Relaxed structures: Cmcm CaSO4(100) on P-3m1 Ge2As2Te5(0001)

2 cells of CaSO4(100) on 6 of Ge2As2Te5(0001), with [001] along [1-100]; the film is strained by +2.1% and −0.2% in the plane and +0.1% along its normal. The learned potential PET-MAD placed the film on the substrate, for up to three pairs of terminations. DFT then relaxed up to 6 Å on each side of the interface, with the rest of the substrate held and the rest of the film rigid, and the same atoms of each slab alone.

The interface (24 As, 24 Ca, 24 Ge, 96 O, 24 S and 60 Te atoms), relaxed in r2SCAN+rVV10:
252
Lattice="0 7.1205 0 -12.333 0 0 0 0 67.2" pbc="T T F"
Te -10.276 1.187 7.151
Te -6.165 1.187 7.151
Te -2.054 1.187 7.151
Te -8.221 4.747 7.151
Te -4.11 4.747 7.151
Te 0.001 4.747 7.151
As -8.221 0.002 8.715
As -4.11 0.002 8.715
As 0.001 0.002 8.715
As -10.277 3.562 8.715
As -6.166 3.562 8.715
As -2.055 3.562 8.715
Te -12.329 2.375 10.541
Te -8.218 2.375 10.541
Te -4.107 2.375 10.541
Te -10.273 5.935 10.541
Te -6.162 5.935 10.541
Te -2.051 5.935 10.541
Ge -10.277 1.187 12.239
Ge -6.167 1.187 12.239
Ge -2.056 1.187 12.239
Ge -8.222 4.747 12.239
Ge -4.111 4.747 12.239
Ge 0 4.747 12.239
Te -8.222 0 14.013
Te -4.111 0 14.013
Te 0 0 14.013
Te -10.277 3.56 14.013
Te -6.167 3.56 14.013
Te -2.056 3.56 14.013
Ge -8.222 2.373 15.786
Ge -4.111 2.373 15.786
Ge 0 2.373 15.786
Ge -10.277 5.934 15.786
Ge -6.167 5.934 15.786
Ge -2.056 5.934 15.786
Te -10.277 1.187 17.488
Te -6.167 1.187 17.488
Te -2.056 1.187 17.488
Te -8.222 4.747 17.488
Te -4.111 4.747 17.488
Te 0 4.747 17.488
As -8.222 0 19.354
As -4.111 0 19.354
As 0 0 19.354
As -10.277 3.56 19.354
As -6.167 3.56 19.354
As -2.056 3.56 19.354
Te -8.222 2.373 20.888
Te -4.111 2.373 20.888
Te 0 2.373 20.888
Te -10.277 5.934 20.888
Te -6.167 5.934 20.888
Te -2.056 5.934 20.888
Te -10.277 1.187 24.023
Te -6.167 1.187 24.023
Te -2.056 1.187 24.023
Te -8.222 4.747 24.023
Te -4.111 4.747 24.023
Te 0 4.747 24.023
As -8.222 0 25.557
As -4.111 0 25.557
As 0 0 25.557
As -10.277 3.56 25.557
As -6.167 3.56 25.557
As -2.056 3.56 25.557
Te -8.222 2.373 27.423
Te -4.111 2.373 27.423
Te 0 2.373 27.423
Te -10.277 5.934 27.423
Te -6.167 5.934 27.423
Te -2.056 5.934 27.423
Ge -10.277 1.187 29.124
Ge -6.167 1.187 29.124
Ge -2.056 1.187 29.124
Ge -8.222 4.747 29.124
Ge -4.111 4.747 29.124
Ge 0 4.747 29.124
Te -8.222 0 30.898
Te -4.111 0 30.898
Te 0 0 30.898
Te -10.277 3.56 30.898
Te -6.167 3.56 30.898
Te -2.056 3.56 30.898
Ge -8.222 2.373 32.672
Ge -4.111 2.373 32.672
Ge 0 2.373 32.672
Ge -10.277 5.934 32.672
Ge -6.167 5.934 32.672
Ge -2.056 5.934 32.672
Te -10.282 1.179 34.416
Te -6.181 1.182 34.371
Te -2.044 1.192 34.404
Te -8.206 4.741 34.393
Te -4.119 4.748 34.431
Te -0.005 4.745 34.366
As -8.22 0.038 36.235
As -10.279 3.543 36.235
As -6.159 3.633 36.237
As -4.1 7.085 36.24
As -12.331 0.046 36.25
As -2.065 3.556 36.262
Te -12.31 2.375 37.753
Te -8.268 2.378 37.779
Te -4.089 2.41 37.813
Te -10.267 5.941 37.801
Te -6.14 5.939 37.751
Te -2.097 5.962 37.787
O -0.511 0.502 40.407
O -6.677 0.655 40.4
O -6.601 4.06 40.404
O -0.433 4.221 40.402
O -10.958 1.748 41.366
O -2.309 2.968 41.373
O -8.479 5.309 41.374
O -4.792 6.529 41.36
S -11.858 0.565 41.484
S -5.691 0.592 41.478
O -4.773 1.764 41.476
O -8.51 2.951 41.471
S -7.586 4.12 41.482
S -1.418 4.157 41.481
O -2.343 5.325 41.471
O -10.94 6.512 41.483
Ca -8.752 0.572 41.583
Ca -2.584 0.585 41.585
Ca -10.692 4.139 41.587
Ca -4.524 4.138 41.578
O -6.457 0.537 42.757
O -0.29 0.621 42.763
O -0.65 4.115 42.759
O -6.819 4.161 42.761
O -9.645 0.584 43.811
O -3.479 0.566 43.811
O -9.797 4.145 43.81
O -3.631 4.126 43.809
Ca -11.875 0.579 45.011
S -8.78 0.578 45.014
Ca -5.709 0.571 45.009
S -2.613 0.571 45.014
O -7.898 1.765 45.025
O -1.736 1.762 45.021
O -11.542 2.95 45.018
O -5.378 2.942 45.024
S -10.663 4.14 45.014
Ca -7.567 4.137 45.009
S -4.497 4.131 45.013
Ca -1.401 4.133 45.009
O -11.545 5.328 45.023
O -5.376 5.321 45.017
O -7.901 6.508 45.018
O -1.73 6.505 45.023
O -9.681 0.573 46.192
O -3.514 0.573 46.192
O -9.762 4.136 46.191
O -3.596 4.136 46.191
O -6.597 0.575 47.301
O -0.43 0.575 47.301
O -6.678 4.134 47.3
O -0.512 4.134 47.3
S -11.875 0.574 48.484
Ca -8.811 0.573 48.484
S -5.709 0.574 48.484
Ca -2.645 0.573 48.484
O -10.982 1.754 48.485
O -4.815 1.754 48.485
O -8.46 2.954 48.484
O -2.293 2.954 48.484
Ca -10.631 4.135 48.483
S -7.567 4.134 48.482
Ca -4.464 4.135 48.483
S -1.4 4.134 48.482
O -8.46 5.314 48.481
O -2.294 5.314 48.481
O -10.982 6.514 48.483
O -4.816 6.514 48.483
O -6.597 0.573 49.667
O -0.431 0.573 49.667
O -6.679 4.136 49.666
O -0.513 4.136 49.666
O -9.68 0.575 50.776
O -3.513 0.575 50.776
O -9.761 4.134 50.774
O -3.595 4.134 50.774
Ca -11.895 0.573 51.959
S -8.792 0.574 51.959
Ca -5.728 0.573 51.959
S -2.625 0.574 51.959
O -7.898 1.754 51.96
O -1.732 1.754 51.96
O -11.543 2.954 51.958
O -5.377 2.954 51.958
S -10.65 4.134 51.957
Ca -7.547 4.135 51.958
S -4.484 4.134 51.957
Ca -1.381 4.135 51.958
O -11.544 5.314 51.956
O -5.377 5.314 51.956
O -7.899 6.514 51.957
O -1.732 6.514 51.957
O -9.681 0.573 53.141
O -3.514 0.573 53.141
O -9.762 4.136 53.14
O -3.596 4.136 53.14
O -6.678 4.134 54.249
O -0.512 4.134 54.249
O -6.597 0.575 54.251
O -0.43 0.575 54.251
S -11.868 0.574 55.429
Ca -8.8 0.574 55.442
S -5.702 0.574 55.429
Ca -2.634 0.574 55.442
O -10.989 1.764 55.428
O -4.822 1.764 55.428
O -8.452 2.945 55.427
O -2.286 2.945 55.427
Ca -10.643 4.135 55.44
S -7.573 4.135 55.428
Ca -4.476 4.135 55.44
S -1.407 4.135 55.428
O -8.453 5.324 55.425
O -2.286 5.324 55.425
O -10.988 6.506 55.426
O -4.821 6.506 55.426
O -6.57 0.572 56.63
O -0.404 0.572 56.63
O -6.703 4.136 56.628
O -0.537 4.136 56.628
O -9.527 0.576 57.704
O -3.361 0.576 57.704
O -9.912 4.136 57.701
O -3.746 4.136 57.701
Ca -11.821 0.577 58.829
Ca -5.655 0.577 58.829
Ca -7.624 4.138 58.829
Ca -1.458 4.138 58.829
S -8.776 0.578 58.996
S -2.609 0.578 58.996
S -10.666 4.137 58.993
S -4.499 4.137 58.993
O -7.862 1.755 59.055
O -1.696 1.755 59.055
O -11.578 2.959 59.055
O -5.411 2.959 59.055
O -11.579 5.315 59.05
O -5.412 5.315 59.05
O -7.862 6.52 59.059
O -1.696 6.52 59.059
O -9.77 0.578 60.064
O -3.603 0.578 60.064
O -9.672 4.139 60.061
O -3.506 4.139 60.061

The strained slab of Cmcm CaSO4(100) alone (24 Ca, 96 O and 24 S atoms), relaxed in r2SCAN+rVV10:
144
Lattice="0 7.1205 0 -12.333 0 0 0 0 33.6" pbc="T T F"
O -6.682 0.571 6.959
O -0.515 0.571 6.959
O -6.601 4.131 6.959
O -0.434 4.132 6.959
S -11.858 0.571 8.03
S -5.691 0.571 8.03
O -10.945 1.749 7.971
O -4.779 1.749 7.971
O -8.503 2.952 7.97
O -2.337 2.952 7.97
S -7.591 4.13 8.029
S -1.425 4.131 8.029
O -8.503 5.309 7.971
O -2.337 5.309 7.971
O -10.945 6.513 7.97
O -4.779 6.512 7.97
Ca -8.737 0.57 8.185
Ca -2.57 0.57 8.185
Ca -10.712 4.131 8.185
Ca -4.545 4.131 8.185
O -6.447 0.57 9.321
O -0.28 0.57 9.321
O -6.835 4.13 9.32
O -0.669 4.13 9.32
O -9.653 0.568 10.391
O -3.486 0.568 10.391
O -9.795 4.129 10.39
O -3.629 4.129 10.389
Ca -11.881 0.569 11.579
S -8.784 0.568 11.593
Ca -5.714 0.568 11.579
S -2.617 0.568 11.593
O -7.904 1.757 11.597
O -1.738 1.757 11.597
O -11.544 2.94 11.595
O -5.377 2.94 11.595
S -10.664 4.129 11.592
Ca -7.567 4.129 11.578
S -4.497 4.129 11.592
Ca -1.401 4.129 11.578
O -11.545 5.317 11.594
O -5.379 5.317 11.594
O -7.903 6.5 11.596
O -1.736 6.5 11.595
O -9.683 0.566 12.771
O -3.517 0.566 12.771
O -9.765 4.13 12.77
O -3.598 4.13 12.77
O -6.599 0.568 13.88
O -0.433 0.568 13.88
O -6.681 4.127 13.878
O -0.514 4.127 13.878
S -11.878 0.568 15.063
Ca -8.814 0.566 15.063
S -5.711 0.568 15.063
Ca -2.647 0.566 15.063
O -10.984 1.748 15.064
O -4.818 1.748 15.064
O -8.462 2.948 15.062
O -2.296 2.948 15.062
Ca -10.633 4.129 15.062
S -7.569 4.128 15.061
Ca -4.467 4.129 15.062
S -1.403 4.128 15.061
O -8.463 5.308 15.06
O -2.296 5.308 15.06
O -10.985 6.508 15.061
O -4.818 6.508 15.061
O -6.6 0.566 16.245
O -0.433 0.566 16.245
O -6.682 4.13 16.244
O -0.515 4.13 16.244
O -9.682 0.568 17.355
O -3.516 0.568 17.355
O -9.764 4.127 17.353
O -3.597 4.127 17.353
Ca -11.897 0.566 18.538
S -8.794 0.568 18.538
Ca -5.731 0.566 18.538
S -2.628 0.568 18.538
O -7.901 1.748 18.539
O -1.734 1.748 18.539
O -11.546 2.948 18.537
O -5.379 2.948 18.537
S -10.653 4.128 18.536
Ca -7.55 4.129 18.536
S -4.486 4.128 18.536
Ca -1.383 4.129 18.536
O -11.546 5.308 18.535
O -5.38 5.308 18.535
O -7.902 6.508 18.536
O -1.735 6.508 18.536
O -9.683 0.566 19.72
O -3.517 0.566 19.72
O -9.765 4.13 19.719
O -3.598 4.13 19.719
O -6.599 0.568 20.83
O -0.433 0.568 20.83
O -6.681 4.127 20.828
O -0.514 4.127 20.828
S -11.871 0.568 22.008
Ca -8.803 0.568 22.021
S -5.704 0.568 22.008
Ca -2.636 0.568 22.021
O -10.991 1.757 22.006
O -4.824 1.757 22.006
O -8.455 2.939 22.006
O -2.288 2.939 22.006
Ca -10.645 4.129 22.019
S -7.576 4.128 22.007
Ca -4.479 4.129 22.019
S -1.409 4.128 22.007
O -8.456 5.317 22.004
O -2.289 5.317 22.004
O -10.99 6.5 22.004
O -4.824 6.5 22.004
O -6.573 0.566 23.208
O -0.406 0.566 23.208
O -6.706 4.13 23.207
O -0.539 4.13 23.207
O -9.53 0.569 24.283
O -3.363 0.569 24.283
O -9.915 4.129 24.28
O -3.748 4.129 24.28
Ca -11.824 0.57 25.407
Ca -5.657 0.57 25.407
Ca -7.627 4.131 25.407
Ca -1.46 4.131 25.407
S -8.778 0.571 25.575
S -2.612 0.571 25.575
O -7.865 1.749 25.634
O -1.698 1.749 25.634
O -11.58 2.953 25.634
O -5.414 2.953 25.634
S -10.669 4.131 25.572
S -4.502 4.131 25.572
O -11.582 5.308 25.629
O -5.415 5.308 25.629
O -7.865 6.514 25.638
O -1.698 6.514 25.638
O -9.773 0.572 26.643
O -3.606 0.572 26.643
O -9.675 4.133 26.64
O -3.509 4.133 26.64
